Relaxed structures from a DFT study of the ligand transfer F* + Al(CH3)3 → CH3* + AlF(CH3)2, which hands CH3 to a top Ga atom (originally bonded to 3 F and 2 O; already with 1 CH3 in place of as many F) on fluorinated β-Ga2O3(010), with 11.6 F per nm²

They can include metastable forms and reference structures, such as a clean host or a free molecule. Learned potentials proposed many of the starting structures, and made any amorphous part.

A slab (AlC4F31Ga48H12O56), relaxed in r2SCAN+rVV10 with the first 48 atoms held:
152
Lattice="11.595 0 0 -2.9132 11.8541 0 0 0 27.5" pbc="T T F"
F 0.421 1.846 6.002
F 6.207 1.847 6.006
F 2.45 10.017 6.001
F 8.243 10.016 6
F 1.438 5.93 6.186
F 7.235 5.929 6.186
F 4.337 5.929 6.371
F 10.134 5.93 6.371
Ga 0.072 5.023 7.224
Ga 5.868 5.022 7.224
Ga 2.802 6.839 7.224
Ga 8.6 6.838 7.224
F 1.545 0.019 7.572
F 7.342 0.02 7.572
Ga 1.18 1.976 7.566
Ga 6.975 1.976 7.567
O 1.456 3.825 7.609
F 4.438 3.794 7.647
O 7.253 3.825 7.608
F 10.237 3.793 7.646
O 1.418 8.035 7.608
O 7.216 8.034 7.609
F -1.565 8.067 7.646
F 4.232 8.066 7.645
Ga 1.692 9.885 7.566
Ga 7.489 9.884 7.566
F 1.327 11.842 7.574
F 7.126 11.844 7.573
O 0.003 5.939 8.832
O 2.871 5.923 8.832
O 5.801 5.938 8.832
O 8.669 5.922 8.832
O 2.711 2.022 8.922
O 8.508 2.022 8.923
Ga 2.882 4.02 8.894
Ga 8.68 4.019 8.893
Ga -0.009 7.841 8.893
Ga 5.79 7.84 8.894
O 0.161 9.838 8.921
O 5.959 9.839 8.92
Ga 4.268 1.071 9.055
Ga 10.066 1.071 9.054
O 0.104 1.823 9.086
O 5.9 1.823 9.087
O 2.77 10.037 9.085
O 8.567 10.038 9.085
Ga -1.396 10.79 9.053
Ga 4.402 10.79 9.053
Ga -0.04 4.844 10.316
Ga 5.745 4.862 10.345
Ga 2.913 7.001 10.332
Ga 8.717 7.008 10.322
O 4.139 3.985 10.413
O 9.946 3.966 10.379
O -1.282 7.904 10.379
O 4.523 7.88 10.384
O 1.534 3.856 10.469
O 7.325 3.858 10.47
O 1.34 8.01 10.468
O 7.138 8 10.47
O 4.273 0.059 10.589
O 10.058 0.057 10.58
Ga 1.348 1.875 10.558
Ga 7.13 1.865 10.562
Ga 1.536 10.003 10.557
Ga 7.329 9.998 10.554
O -1.382 11.811 10.571
O 4.407 11.806 10.576
Ga 8.75 4.076 11.888
O 5.832 5.845 11.918
O 0.032 5.878 11.855
O 2.814 6.006 11.888
O 8.62 5.994 11.871
Ga -0.096 7.79 11.892
Ga 5.709 7.77 11.897
O 2.793 2.077 11.977
O 8.57 2.082 11.987
Ga 2.972 4.081 11.968
O 0.099 9.782 11.984
O 5.905 9.779 11.975
Ga 4.357 1.076 12.142
Ga 10.155 1.095 12.106
O 0.178 1.941 12.079
O 5.957 1.969 12.08
O 2.718 9.893 12.073
O 8.514 9.904 12.067
Ga -1.475 10.781 12.092
Ga 4.325 10.767 12.097
O 9.987 4.065 13.369
Ga 0.022 4.826 13.358
Ga 2.868 7.028 13.41
Ga 8.653 7.006 13.399
O -1.323 7.799 13.398
O 4.487 7.827 13.383
Ga 1.478 1.87 13.546
O 1.568 3.89 13.466
O 7.368 3.915 13.541
O 4.101 4.148 13.542
Ga 5.764 4.814 13.463
O 1.294 7.972 13.518
O 7.103 7.963 13.51
Ga 1.452 9.992 13.545
Ga 7.261 9.996 13.535
O 4.341 0.022 13.642
O 10.129 0.047 13.618
Ga 7.214 1.871 13.56
O -1.45 11.81 13.609
O 4.367 11.812 13.605
F 5.766 2.047 14.828
O 2.846 2.071 14.835
F 0.113 5.928 14.823
F -0.027 2.058 14.866
O 8.571 2.105 14.884
Ga 8.866 3.966 14.866
F 8.618 5.931 14.889
F 5.955 5.969 14.891
F 2.882 6.082 14.946
Ga -0.163 7.886 14.873
Ga 5.635 7.9 14.864
O 0.12 9.761 14.906
F 2.945 9.791 14.887
O 5.942 9.762 14.878
F 8.732 9.771 14.865
Ga 2.872 3.969 15.087
Ga 10.022 1.058 15.185
Ga -1.341 10.807 15.164
Ga 4.498 10.807 15.163
Ga 4.239 0.963 15.3
H 0.695 3.841 16.387
F 4.506 4.073 16.375
F 9.744 4.051 16.38
F 4.904 7.827 16.448
F -0.832 7.734 16.476
F 10.174 0.07 16.587
F -1.539 11.771 16.585
F 4.336 11.785 16.575
C 1.701 4.151 16.682
H 1.813 10.919 16.884
C 4.415 0.1 17.01
H 1.587 5.156 17.089
H 3.451 0.126 17.511
H 1.921 3.412 17.473
H 5.168 0.624 17.592
H 3.221 6.882 17.78
Al 3.806 4.386 17.96
C 3.592 6.207 18.55
H 3.467 1.97 18.83
H 4.533 6.633 18.908
C 3.992 2.87 19.15
H 5.041 2.593 19.285
H 2.891 6.221 19.39
H 3.607 3.134 20.139
